Relaxed surfaces of YAl7N8 (Cm)

Miller indices refer to the conventional cell with roughly a = 10.2 Å, b = 6.4 Å, c = 7.6 Å, beta = 132.2°. A slab's termination, or an adsorbate's site, needn't be the most stable one. Unless it was free, the lattice is the bulk crystal's, which may come from another functional.

A (001) slab (14 Al, 16 N and 2 Y atoms), relaxed in r2SCAN with the first 16 atoms held:
32
Lattice="6.007 0 0 -2.6217 5.4047 0 0 0 24.6115" pbc="T T F"
Al 0.856 1.386 10.468
N -0.778 2.404 10.499
Al 2.511 4.03 10.468
N 0.883 5.055 10.499
N 2.3 2.322 11.203
Al 3.886 1.329 11.375
Al -0.56 4.113 11.4
N -2.191 5.135 11.403
Y 1.656 2.725 13.209
Al 5.986 0.013 13.303
N 4.288 1.077 13.277
N -0.2 3.888 13.252
Al 2.922 0.031 14.232
Al 4.633 2.762 14.232
N 1.274 0.928 14.294
N 3.106 3.853 14.294
Y -2.538 5.352 7.347
N 4.359 1.032 7.832
N -0.01 3.769 7.866
Al 1.501 2.822 8.163
Al 3.038 0.045 8.65
Al 4.67 2.652 8.65
N 1.41 1.076 8.666
N 3.032 3.667 8.666
Al 0.822 1.329 16.135
N -0.806 2.392 16.059
Al 2.548 4.085 16.135
N 0.882 5.086 16.059
Al 3.695 1.448 16.633
Al -0.631 4.158 16.658
N 2.202 2.384 16.775
N -2.117 5.089 16.925

A (010) slab (28 Al, 32 N and 4 Y atoms), relaxed in r2SCAN:
64
Lattice="7.5047 0 0 -0.664 7.5412 0 0 0 28.0886" pbc="T T F"
N 0.112 7.065 7.682
N 0.137 4.306 7.86
Al 1.277 5.713 7.948
Al 6.482 5.693 8.033
Y 3.678 3.551 8.927
Al 0.71 0.677 9.09
N 2.514 5.506 9.235
N 1.974 2.19 9.333
Al 0.296 3.172 9.301
N 5.242 5.6 9.288
N 6.668 1.68 9.473
Al 3.859 6.667 9.656
N 0.763 7.321 10.626
Al 1.393 5.596 10.839
Al 2.544 1.264 10.891
Al 5.543 1.829 10.905
N 4.464 3.373 10.939
N 0.07 4.241 10.923
Al 5.753 4.777 10.932
N 4.276 0.377 10.956
Y 6.837 7.519 12.242
N 2.42 5.374 12.445
N 5.35 5.843 12.43
N 6.487 1.883 12.52
N 2.085 2.242 12.501
Al 0.36 3.153 12.473
Al 3.41 3.682 12.484
Al 3.712 6.782 12.537
N 4.162 0.405 14.021
Al 5.428 1.849 14.036
N 4.537 3.491 13.983
Al 5.787 4.909 14.024
Al 2.367 1.139 14.065
N 0.077 4.175 14.067
Al 1.344 5.62 14.052
N 0.453 7.261 14.105
N 6.504 1.604 15.644
Al 0.291 3.011 15.552
N 2.403 5.654 15.568
N 5.505 6.012 15.588
Al 3.78 6.923 15.615
Al 6.83 7.453 15.604
N 1.93 2.073 15.659
Y 3.416 3.748 15.846
N 0.191 4.148 17.133
N 0.379 7.143 17.15
N 4.154 0.47 17.166
Al 2.333 1.006 17.156
Al 5.478 1.826 17.25
Al 5.964 5.035 17.197
Al 1.459 5.6 17.183
N 4.848 3.55 17.463
Al 0.439 2.896 18.433
N 2.584 5.451 18.615
N 1.821 1.829 18.801
N 5.395 5.96 18.755
Al 3.717 6.943 18.787
N 6.598 1.736 18.854
Al 4.13 4.447 18.999
Y -0.407 7.322 19.161
Al 3.062 1.923 20.055
Al 5.362 1.943 20.141
N 4.221 0.536 20.229
N 4.197 3.295 20.406

A (021) slab (28 Al, 32 N and 4 Y atoms), relaxed in r2SCAN with the first 32 atoms held:
64
Lattice="6.4084 0 0 -0.0772 10.1813 0 0 0 24.6567" pbc="T T F"
N 1.491 0.728 10.416
N 5.032 0.625 10.457
Al 4.907 2.497 10.526
Al 1.626 2.6 10.502
N 1.628 5.611 10.516
Al 1.611 7.536 10.514
Al 4.852 7.588 10.555
N 4.863 5.715 10.685
N 3.273 3.087 11.448
N 3.214 7.973 11.436
N 0.045 8.247 11.423
Al 0.006 10.171 11.403
Y 3.159 10.163 11.414
N 0.054 3.156 11.475
Al 0.01 5.08 11.463
Al 3.28 5.091 11.461
N 3.407 5.704 13.223
N 6.274 5.806 13.182
N 0.08 0.509 13.281
Al 0.063 2.434 13.28
Al 3.303 2.485 13.321
Al 3.282 7.576 13.291
Al 0.001 7.679 13.267
N 3.315 0.612 13.451
N 1.666 2.87 14.202
N 4.906 3.144 14.188
Y 1.611 5.06 14.18
Al 4.866 5.068 14.169
N 1.647 8.166 14.214
N 4.837 8.234 14.241
Al 1.655 10.17 14.227
Al 4.793 10.159 14.229
N 0.204 5.947 7.679
N 3.069 5.958 7.695
N 0.089 0.488 7.761
N 3.263 0.488 7.959
Al 0.072 7.658 8.039
Al 0.104 2.235 8.065
Al 3.245 2.25 8.107
Al 3.18 7.668 8.063
Y 4.844 5.131 8.475
Al 1.638 5.195 8.521
Al 1.627 0.003 8.646
Al 4.929 0.001 8.627
N 4.886 2.891 8.635
N 1.666 3.17 8.596
N 4.835 8.243 8.717
N 1.617 8.324 8.795
N 4.847 0.665 16.018
Al 4.863 2.567 16.034
N 1.75 0.601 16.06
Al 1.709 2.498 16.071
N 4.881 5.684 16.068
Al 4.873 7.653 16.096
Al 1.625 7.67 16.18
N 1.653 5.756 16.395
Al 3.241 10.02 16.539
Al 3.279 4.968 16.736
N 0.081 3.115 16.812
N 3.28 3.198 16.769
Al 0.052 4.917 16.772
N 3.268 8.274 16.83
N 0.02 8.228 16.884
Y 0.076 0.067 17.375

A (023) slab (49 Al, 56 N and 7 Y atoms), relaxed in r2SCAN with the first 48 atoms held:
112
Lattice="10.1816 0 0 0.0486 11.0638 0 0 0 25.2478" pbc="T T F"
N 4.423 7.336 10.854
Y 0.043 0.036 10.986
N 2.233 0.058 11.024
N 7.119 0.071 11.046
Al 0.059 5.558 11.037
Al 5.15 5.618 11.002
N 7.075 5.63 11.032
Al 2.552 7.422 11.003
Al 7.797 7.435 11.025
N 9.722 7.436 11.027
Al 5.115 0.084 11.068
Al 2.631 1.915 11.079
Al 7.722 1.944 11.062
N 9.595 2.074 11.058
N 1.984 5.577 11.062
N 4.504 1.847 11.19
N 9.514 4.578 12.456
Al 5.15 2.801 12.639
Al 0.059 2.861 12.604
N 1.984 2.873 12.634
Al 2.706 4.678 12.627
N 4.631 4.679 12.629
Al 7.643 4.665 12.605
Y 5.183 8.343 12.588
N 2.077 8.378 12.648
N 7.373 8.365 12.626
N 7.075 2.82 12.664
Al 0.073 8.391 12.67
Al 7.77 10.221 12.681
Al 2.68 10.25 12.664
N 4.552 10.381 12.66
N 9.643 10.154 12.792
N 4.423 1.821 14.058
Al 0.059 0.043 14.241
Al 5.15 0.104 14.206
N 7.075 0.115 14.236
Al 2.552 1.908 14.207
Al 7.797 1.921 14.229
N 9.722 1.922 14.231
Y 0.092 5.586 14.19
N 2.282 5.608 14.228
N 7.168 5.621 14.25
N 1.984 0.063 14.266
Al 5.164 5.634 14.272
Al 2.68 7.464 14.283
Al 7.77 7.493 14.266
N 9.643 7.623 14.262
N 4.552 7.397 14.394
Y 10.126 5.433 7.434
N 4.253 1.594 7.586
N 4.534 7.508 7.846
N 2.009 5.657 7.907
N 9.511 7.418 7.853
Al 0.064 0.112 8.027
Al 5.15 0.106 7.995
N 6.938 0.17 8.016
N 9.652 1.84 7.967
N 7.059 5.62 7.986
N 1.869 11.032 8.043
Al 2.542 1.599 8.07
Al 5.266 5.884 8.117
Al 2.764 7.259 8.136
Al 7.874 1.691 8.193
Al 7.768 7.288 8.158
Y 5.064 2.799 9.23
N 9.483 10.022 9.182
Al 0.054 8.281 9.304
N 2.044 2.828 9.441
Al 2.539 4.729 9.412
N 4.447 4.868 9.413
N 1.979 8.362 9.438
Al 5.124 8.352 9.388
Al 2.673 10.139 9.442
Al 7.627 10.155 9.402
Al 0.054 2.87 9.465
N 7.27 2.863 9.466
Al 7.755 4.679 9.482
N 9.651 4.65 9.468
N 7.036 8.348 9.503
N 4.592 10.162 9.463
N 7.297 2.851 15.811
N 2.024 8.4 15.795
N 7.094 8.415 15.8
Al 0.099 8.451 15.805
Al 2.641 10.202 15.832
N 4.6 10.218 15.789
Al 7.734 10.214 15.775
N 9.615 10.189 15.764
N 2.098 2.835 15.891
Al 2.646 4.729 15.899
Al 7.76 4.673 15.924
N 4.523 4.898 15.91
Al 5.178 8.424 15.877
Al 0.106 2.787 15.984
Y 5.077 2.801 15.983
N 9.647 4.594 16.109
Al 7.906 1.725 17.126
Al 2.777 7.344 17.133
Al 7.85 7.323 17.106
Al 2.638 1.572 17.25
Al 0.198 5.844 17.245
Al 5.299 5.964 17.175
Al 5.257 0.105 17.261
N 7.085 0.103 17.291
N 1.977 5.743 17.307
N 7.064 5.722 17.304
N 9.628 7.513 17.317
N 1.996 11.002 17.344
N 9.653 1.855 17.444
N 4.536 7.576 17.41
N 4.385 1.613 17.67
Y 10.132 10.855 17.831
